Relaxed surfaces of Ni5Te3 (Pmmn)

Miller indices refer to the conventional cell with roughly a = 11.5 Å, b = 3.8 Å, c = 6.1 Å. A slab's termination, or an adsorbate's site, needn't be the most stable one. Unless it was free, the lattice is the bulk crystal's, which may come from another functional.

A (001) slab (20 Ni and 12 Te atoms), relaxed in RPBE:
32
Lattice="3.9016 0 0 0 11.6356 0 0 0 23.8477" pbc="T T F"
Te 0.975 2.909 7.084
Te 0.975 6.661 7.094
Te 0.975 10.793 7.094
Ni 2.926 0.919 7.354
Ni 2.926 4.898 7.354
Ni 0.975 8.727 8.707
Ni 2.926 6.883 8.848
Ni 2.926 10.571 8.848
Ni 0.975 1.087 8.958
Ni 2.926 2.909 8.991
Ni 0.975 4.731 8.958
Te 2.926 0.934 10.65
Te 2.926 4.884 10.65
Ni 0.975 6.738 10.569
Te 2.926 8.727 10.581
Ni 0.975 10.716 10.569
Te 0.975 6.752 13.198
Te 0.975 10.702 13.198
Ni 2.926 0.92 13.278
Te 0.975 2.909 13.267
Ni 2.926 4.898 13.278
Ni 2.926 6.905 14.89
Ni 0.975 8.727 14.857
Ni 2.926 10.548 14.89
Ni 0.975 1.065 15
Ni 0.975 4.753 15
Ni 2.926 2.909 15.14
Ni 0.975 6.737 16.494
Ni 0.975 10.716 16.494
Te 2.926 0.843 16.754
Te 2.926 4.975 16.754
Te 2.926 8.727 16.764

A (001) slab with F added as an adsorbate (1 F, 40 Ni and 24 Te atoms), relaxed in RPBE with the first 32 atoms held:
65
Lattice="7.8031 0 0 0 11.6356 0 0 0 23.8477" pbc="T T F"
Te 0.975 2.909 5.834
Te 4.877 2.909 5.834
Te 0.975 6.661 5.844
Te 4.877 6.661 5.844
Te 0.975 10.793 5.844
Te 4.877 10.793 5.844
Ni 2.926 0.919 6.104
Ni 6.828 0.919 6.104
Ni 2.926 4.898 6.104
Ni 6.828 4.898 6.104
Ni 0.975 8.727 7.457
Ni 4.877 8.727 7.457
Ni 2.926 6.883 7.598
Ni 6.828 6.883 7.598
Ni 2.926 10.571 7.598
Ni 6.828 10.571 7.598
Ni 0.975 1.087 7.708
Ni 4.877 1.087 7.708
Ni 2.926 2.909 7.741
Ni 6.828 2.909 7.741
Ni 0.975 4.731 7.708
Ni 4.877 4.731 7.708
Ni 0.975 6.738 9.319
Ni 4.877 6.738 9.319
Te 2.926 8.727 9.331
Te 6.828 8.727 9.331
Ni 0.975 10.716 9.319
Ni 4.877 10.716 9.319
Te 2.926 0.934 9.4
Te 6.828 0.934 9.4
Te 2.926 4.884 9.4
Te 6.828 4.884 9.4
Te 0.977 6.766 11.948
Te 4.88 6.778 11.949
Ni 2.937 0.9 12.027
Ni 6.825 0.894 12.027
Te 0.978 2.922 11.983
Te 4.88 2.883 12.025
Ni 2.912 4.901 12.003
Ni 6.847 4.909 12.005
Te 0.978 10.72 11.981
Te 4.877 10.676 11.97
Ni 2.945 6.861 13.617
Ni 6.814 6.875 13.617
Ni 0.982 8.763 13.62
Ni 0.981 1.097 13.721
Ni 0.98 4.731 13.745
Ni 4.877 4.769 13.729
Ni 4.875 8.758 13.705
Ni 2.993 10.593 13.739
Ni 6.768 10.585 13.731
Ni 4.879 1.007 13.772
Ni 6.808 2.926 13.849
Ni 2.951 2.927 13.859
Ni 0.976 6.731 15.215
Ni 0.976 10.778 15.243
Ni 4.881 6.74 15.252
Te 2.902 0.921 15.49
Te 6.863 0.922 15.485
Te 2.931 4.968 15.506
Te 6.829 4.965 15.5
Te 2.862 8.652 15.488
Te 6.892 8.658 15.493
Ni 4.895 10.867 15.586
F 4.843 10.33 17.365

A (001) slab with F added as an adsorbate (1 F, 40 Ni and 24 Te atoms), relaxed in RPBE with the first 32 atoms held:
65
Lattice="7.8031 0 0 0 11.6356 0 0 0 23.8477" pbc="T T F"
Te 0.975 2.909 5.834
Te 4.877 2.909 5.834
Te 0.975 6.661 5.844
Te 4.877 6.661 5.844
Te 0.975 10.793 5.844
Te 4.877 10.793 5.844
Ni 2.926 0.919 6.104
Ni 6.828 0.919 6.104
Ni 2.926 4.898 6.104
Ni 6.828 4.898 6.104
Ni 0.975 8.727 7.457
Ni 4.877 8.727 7.457
Ni 2.926 6.883 7.598
Ni 6.828 6.883 7.598
Ni 2.926 10.571 7.598
Ni 6.828 10.571 7.598
Ni 0.975 1.087 7.708
Ni 4.877 1.087 7.708
Ni 2.926 2.909 7.741
Ni 6.828 2.909 7.741
Ni 0.975 4.731 7.708
Ni 4.877 4.731 7.708
Ni 0.975 6.738 9.319
Ni 4.877 6.738 9.319
Te 2.926 8.727 9.331
Te 6.828 8.727 9.331
Ni 0.975 10.716 9.319
Ni 4.877 10.716 9.319
Te 2.926 0.934 9.4
Te 6.828 0.934 9.4
Te 2.926 4.884 9.4
Te 6.828 4.884 9.4
Te 0.98 6.724 11.939
Te 4.873 6.724 11.939
Ni 6.828 0.993 11.969
Te 0.978 2.896 12.021
Te 4.874 2.896 12.021
Ni 6.828 4.768 11.974
Te 0.973 10.685 11.953
Te 4.879 10.685 11.953
Ni 2.926 5.052 12.209
Ni 2.926 0.648 12.322
Ni 0.662 8.696 13.501
Ni 5.191 8.696 13.501
Ni 2.926 9.941 13.524
Ni 6.828 6.691 13.634
Ni 2.926 7.286 13.618
Ni 6.828 10.702 13.671
Ni 0.835 1.079 13.777
Ni 5.017 1.079 13.777
Ni 2.926 2.889 13.759
Ni 0.874 4.73 13.775
Ni 4.978 4.73 13.775
Ni 6.828 2.913 13.969
Te 2.926 0.767 15.243
Ni 1.017 6.794 15.202
Ni 4.836 6.794 15.202
Ni 1.085 10.63 15.153
Ni 4.768 10.63 15.153
Te 2.926 5.015 15.337
Te 6.828 8.682 15.514
Te 6.828 0.823 15.601
Te 6.828 4.966 15.603
Te 2.926 8.701 15.777
F 2.926 1.688 17.093

A (001) slab (40 Ni and 24 Te atoms), relaxed in RPBE with the first 32 atoms held:
64
Lattice="7.8031 0 0 0 11.6356 0 0 0 23.8477" pbc="T T F"
Te 0.975 2.909 5.834
Te 4.877 2.909 5.834
Te 0.975 6.661 5.844
Te 4.877 6.661 5.844
Te 0.975 10.793 5.844
Te 4.877 10.793 5.844
Ni 2.926 0.919 6.104
Ni 6.828 0.919 6.104
Ni 2.926 4.898 6.104
Ni 6.828 4.898 6.104
Ni 0.975 8.727 7.457
Ni 4.877 8.727 7.457
Ni 2.926 6.883 7.598
Ni 6.828 6.883 7.598
Ni 2.926 10.571 7.598
Ni 6.828 10.571 7.598
Ni 0.975 1.087 7.708
Ni 4.877 1.087 7.708
Ni 2.926 2.909 7.741
Ni 6.828 2.909 7.741
Ni 0.975 4.731 7.708
Ni 4.877 4.731 7.708
Ni 0.975 6.738 9.319
Ni 4.877 6.738 9.319
Te 2.926 8.727 9.331
Te 6.828 8.727 9.331
Ni 0.975 10.716 9.319
Ni 4.877 10.716 9.319
Te 2.926 0.934 9.4
Te 6.828 0.934 9.4
Te 2.926 4.884 9.4
Te 6.828 4.884 9.4
Te 0.975 6.741 11.949
Te 4.876 6.739 11.948
Te 0.974 10.693 11.948
Te 4.876 10.692 11.949
Ni 2.926 0.903 12.029
Ni 6.826 0.901 12.032
Te 0.974 2.9 12.015
Te 4.876 2.901 12.015
Ni 2.927 4.894 12.032
Ni 6.826 4.894 12.029
Ni 2.925 6.906 13.646
Ni 6.826 6.907 13.644
Ni 0.974 8.717 13.603
Ni 4.873 8.714 13.601
Ni 2.924 10.53 13.642
Ni 6.827 10.527 13.645
Ni 0.976 1.053 13.75
Ni 4.873 1.057 13.753
Ni 0.972 4.742 13.751
Ni 4.877 4.739 13.753
Ni 2.921 2.896 13.886
Ni 6.829 2.895 13.886
Ni 0.974 6.73 15.245
Ni 4.878 6.728 15.245
Ni 0.975 10.703 15.246
Ni 4.876 10.7 15.241
Te 2.925 0.832 15.503
Te 6.827 0.831 15.5
Te 2.925 4.963 15.499
Te 6.827 4.963 15.501
Te 2.922 8.717 15.523
Te 6.825 8.715 15.524
